Relaxed structures: P-3m1 SnSe2(0001) on P42/mmc PtS(101)

7 cells of SnSe2(0001) on 4 of PtS(101), with [1-100] along [010]; the film is strained by +4.9% and +4.7% in the plane and −5.1% along its normal. The learned potential PET-MAD placed the film on the substrate, for up to three pairs of terminations. DFT then relaxed up to 6 Å on each side of the interface, with the rest of the substrate held and the rest of the film rigid, and the same atoms of each slab alone.

The interface (64 Pt, 64 S, 56 Se and 28 Sn atoms), relaxed in r2SCAN+rVV10:
212
Lattice="-6.9529 0 0 -3.4764 -14.0792 0 0 0 60.48" pbc="T T F"
S -6.953 -10.632 7.682
S -3.477 -10.632 7.682
S -6.953 -3.592 7.682
S -3.477 -3.592 7.682
Pt -8.692 -11.939 8.474
Pt -5.215 -11.939 8.474
Pt -6.95 -8.526 8.49
Pt -3.474 -8.526 8.49
Pt -5.215 -4.899 8.474
Pt -1.739 -4.899 8.474
Pt -6.95 -1.486 8.49
Pt -3.474 -1.486 8.49
S -6.952 -13.318 9.138
S -3.476 -13.318 9.138
S -6.952 -6.278 9.138
S -3.476 -6.278 9.138
S -6.951 -8.957 10.693
S -3.475 -8.957 10.693
S -6.951 -1.918 10.693
S -3.475 -1.918 10.693
Pt -6.953 -13.809 11.412
Pt -3.476 -13.809 11.412
Pt -8.689 -10.298 11.408
Pt -5.213 -10.298 11.408
Pt -6.953 -6.769 11.412
Pt -3.476 -6.769 11.412
Pt -5.213 -3.258 11.408
Pt -1.736 -3.258 11.408
S -6.951 -11.628 12.169
S -3.475 -11.628 12.169
S -6.951 -4.588 12.169
S -3.475 -4.588 12.169
S -6.953 -7.253 13.675
S -3.476 -7.253 13.675
S -6.953 -0.214 13.675
S -3.476 -0.214 13.675
Pt -6.953 -12.104 14.43
Pt -3.476 -12.104 14.43
Pt -8.691 -8.584 14.43
Pt -5.215 -8.584 14.43
Pt -6.953 -5.064 14.43
Pt -3.476 -5.064 14.43
Pt -5.215 -1.545 14.43
Pt -1.738 -1.545 14.43
S -6.953 -9.915 15.186
S -3.476 -9.915 15.186
S -6.953 -2.875 15.186
S -3.476 -2.875 15.186
S -6.953 -12.576 16.698
S -3.476 -12.576 16.698
S -6.953 -5.537 16.698
S -3.476 -5.537 16.698
Pt -8.691 -13.907 17.453
Pt -5.215 -13.907 17.453
Pt -6.953 -10.387 17.453
Pt -3.476 -10.387 17.453
Pt -5.215 -6.867 17.453
Pt -1.738 -6.867 17.453
Pt -6.953 -3.348 17.453
Pt -3.476 -3.348 17.453
S -6.953 -8.198 18.209
S -3.476 -8.198 18.209
S -6.953 -1.158 18.209
S -3.476 -1.158 18.209
S -6.953 -10.859 19.72
S -3.476 -10.859 19.72
S -6.953 -3.82 19.72
S -3.476 -3.82 19.72
Pt -8.691 -12.19 20.476
Pt -5.215 -12.19 20.476
Pt -6.953 -8.67 20.476
Pt -3.476 -8.67 20.476
Pt -5.215 -5.151 20.476
Pt -1.738 -5.151 20.476
Pt -6.953 -1.631 20.476
Pt -3.476 -1.631 20.476
S -6.953 -13.521 21.232
S -3.476 -13.521 21.232
S -6.953 -6.481 21.232
S -3.476 -6.481 21.232
S -6.953 -9.143 22.743
S -3.476 -9.143 22.743
S -6.953 -2.103 22.743
S -3.476 -2.103 22.743
Pt -6.953 -13.993 23.499
Pt -3.476 -13.993 23.499
Pt -8.691 -10.473 23.499
Pt -5.215 -10.473 23.499
Pt -6.953 -6.953 23.499
Pt -3.476 -6.953 23.499
Pt -5.215 -3.434 23.499
Pt -1.738 -3.434 23.499
S -6.953 -11.804 24.255
S -3.476 -11.804 24.255
S -6.953 -4.764 24.255
S -3.476 -4.764 24.255
S -6.935 -7.423 25.778
S -3.463 -7.444 25.756
S -6.926 -0.389 25.773
S -3.446 -0.376 25.778
Pt -6.91 -12.254 26.545
Pt -3.447 -12.27 26.523
Pt -6.908 -5.216 26.518
Pt -3.467 -5.241 26.498
Pt -5.201 -8.757 26.567
Pt -8.675 -8.748 26.581
Pt -5.187 -1.703 26.577
Pt -1.71 -1.712 26.565
S -3.463 -10.097 27.299
S -3.447 -3.061 27.324
S -6.923 -3.049 27.316
S -6.931 -10.092 27.385
S -3.42 -5.786 28.696
S -6.853 -12.771 28.783
S -3.391 -12.758 28.78
S -6.892 -5.71 28.752
Pt -8.637 -7.144 29.27
Pt -5.125 -0.097 29.349
Pt -5.157 -7.112 29.381
Pt -1.642 -0.096 29.385
Pt -3.401 -10.526 29.561
Pt -3.349 -3.685 29.59
Pt -6.884 -3.509 29.576
Pt -6.842 -10.637 29.708
S -6.894 -8.408 30.122
S -3.382 -1.456 30.091
S -3.41 -8.348 30.213
S -6.851 -1.345 30.217
Se -3.186 -4.918 31.801
Se -3.065 -10.712 31.949
Se -6.671 -3.834 32.025
Se -6.726 -11.556 32.124
Se -7.537 -7.754 32.222
Se -3.356 -13.18 32.298
Se -3.613 -1.249 32.335
Sn -4.54 -7.551 33.327
Sn -0.91 -1.474 33.642
Sn -8.006 -5.341 33.749
Sn -4.461 -3.538 33.652
Sn -7.835 -9.751 33.922
Sn -4.672 -11.628 34.046
Sn -8.136 -13.438 34.112
Se -2.197 -7.492 34.979
Se -5.589 -5.572 35.031
Se -2.161 -3.395 35.182
Se -5.551 -9.438 35.266
Se -5.578 -1.661 35.288
Se -5.683 -13.603 35.428
Se -9.252 -11.376 35.523
Se -10.236 -13.473 38.139
Se -6.759 -11.462 38.139
Se -3.283 -9.451 38.139
Se -6.759 -7.44 38.139
Se -3.283 -5.428 38.139
Se -6.759 -3.417 38.139
Se -3.283 -1.406 38.139
Sn -7.92 -13.474 39.651
Sn -4.444 -11.463 39.651
Sn -7.92 -9.452 39.651
Sn -4.444 -7.44 39.651
Sn -7.92 -5.429 39.651
Sn -4.444 -3.418 39.651
Sn -0.968 -1.406 39.651
Se -5.602 -13.473 41.164
Se -9.079 -11.462 41.164
Se -5.602 -9.45 41.164
Se -2.126 -7.439 41.164
Se -5.602 -5.428 41.164
Se -2.126 -3.416 41.164
Se -5.602 -1.405 41.164
Se -10.236 -13.473 44.045
Se -6.759 -11.462 44.045
Se -3.283 -9.451 44.045
Se -6.759 -7.44 44.045
Se -3.283 -5.428 44.045
Se -6.759 -3.417 44.045
Se -3.283 -1.406 44.045
Sn -7.92 -13.474 45.558
Sn -4.444 -11.463 45.558
Sn -7.92 -9.452 45.558
Sn -4.444 -7.44 45.558
Sn -7.92 -5.429 45.558
Sn -4.444 -3.418 45.558
Sn -0.968 -1.406 45.558
Se -5.602 -13.473 47.07
Se -9.079 -11.462 47.07
Se -5.602 -9.45 47.07
Se -2.126 -7.439 47.07
Se -5.602 -5.428 47.07
Se -2.126 -3.416 47.07
Se -5.602 -1.405 47.07
Se -10.228 -13.459 49.932
Se -6.751 -11.447 49.932
Se -3.275 -9.436 49.932
Se -6.751 -7.425 49.932
Se -3.275 -5.413 49.932
Se -6.751 -3.402 49.932
Se -3.275 -1.391 49.932
Sn -7.915 -13.464 51.446
Sn -4.438 -11.453 51.446
Sn -7.915 -9.441 51.446
Sn -4.438 -7.43 51.446
Sn -7.915 -5.419 51.446
Sn -4.438 -3.407 51.446
Sn -0.962 -1.396 51.446
Se -5.6 -13.462 52.947
Se -9.077 -11.451 52.947
Se -5.6 -9.439 52.947
Se -2.124 -7.428 52.947
Se -5.6 -5.417 52.947
Se -2.124 -3.405 52.947
Se -5.6 -1.394 52.947

The strained slab of P-3m1 SnSe2(0001) alone (56 Se and 28 Sn atoms), relaxed in r2SCAN+rVV10:
84
Lattice="-6.9529 0 0 -3.4764 -14.0792 0 0 0 34.56" pbc="T T F"
Se -10.163 -13.398 6.945
Se -6.688 -11.389 6.945
Se -3.213 -9.377 6.946
Se -6.687 -7.365 6.944
Se -3.212 -5.354 6.947
Se -6.687 -3.341 6.944
Se -3.211 -1.329 6.944
Sn -7.845 -13.398 8.449
Sn -4.369 -11.389 8.448
Sn -7.845 -9.378 8.447
Sn -4.369 -7.367 8.448
Sn -7.844 -5.355 8.447
Sn -4.367 -3.343 8.449
Sn -0.89 -1.33 8.448
Se -5.529 -13.402 9.961
Se -9.006 -11.389 9.962
Se -5.529 -9.381 9.961
Se -2.051 -7.369 9.961
Se -5.528 -5.357 9.961
Se -2.049 -3.346 9.96
Se -5.527 -1.335 9.962
Se -10.17 -13.411 12.807
Se -6.694 -11.399 12.807
Se -3.217 -9.388 12.807
Se -6.694 -7.377 12.807
Se -3.217 -5.365 12.807
Se -6.694 -3.354 12.807
Se -3.217 -1.343 12.807
Sn -7.855 -13.411 14.32
Sn -4.378 -11.4 14.32
Sn -7.855 -9.389 14.32
Sn -4.378 -7.378 14.32
Sn -7.855 -5.366 14.32
Sn -4.378 -3.355 14.32
Sn -0.902 -1.343 14.32
Se -5.537 -13.41 15.833
Se -9.013 -11.399 15.833
Se -5.537 -9.387 15.833
Se -2.06 -7.376 15.833
Se -5.537 -5.365 15.833
Se -2.06 -3.353 15.833
Se -5.537 -1.342 15.833
Se -10.17 -13.411 18.713
Se -6.694 -11.399 18.713
Se -3.217 -9.388 18.713
Se -6.694 -7.377 18.713
Se -3.217 -5.365 18.713
Se -6.694 -3.354 18.713
Se -3.217 -1.343 18.713
Sn -7.855 -13.411 20.226
Sn -4.378 -11.4 20.226
Sn -7.855 -9.389 20.226
Sn -4.378 -7.378 20.226
Sn -7.855 -5.366 20.226
Sn -4.378 -3.355 20.226
Sn -0.902 -1.343 20.226
Se -5.537 -13.41 21.739
Se -9.013 -11.399 21.739
Se -5.537 -9.387 21.739
Se -2.06 -7.376 21.739
Se -5.537 -5.365 21.739
Se -2.06 -3.353 21.739
Se -5.537 -1.342 21.739
Se -10.162 -13.396 24.601
Se -6.686 -11.384 24.601
Se -3.209 -9.373 24.601
Se -6.686 -7.362 24.601
Se -3.209 -5.351 24.601
Se -6.686 -3.339 24.601
Se -3.209 -1.328 24.601
Sn -7.849 -13.401 26.115
Sn -4.373 -11.39 26.115
Sn -7.849 -9.378 26.115
Sn -4.373 -7.367 26.115
Sn -7.849 -5.356 26.115
Sn -4.373 -3.344 26.115
Sn -0.896 -1.333 26.115
Se -5.535 -13.399 27.616
Se -9.011 -11.388 27.616
Se -5.535 -9.376 27.616
Se -2.058 -7.365 27.616
Se -5.535 -5.354 27.616
Se -2.058 -3.342 27.616
Se -5.535 -1.331 27.616
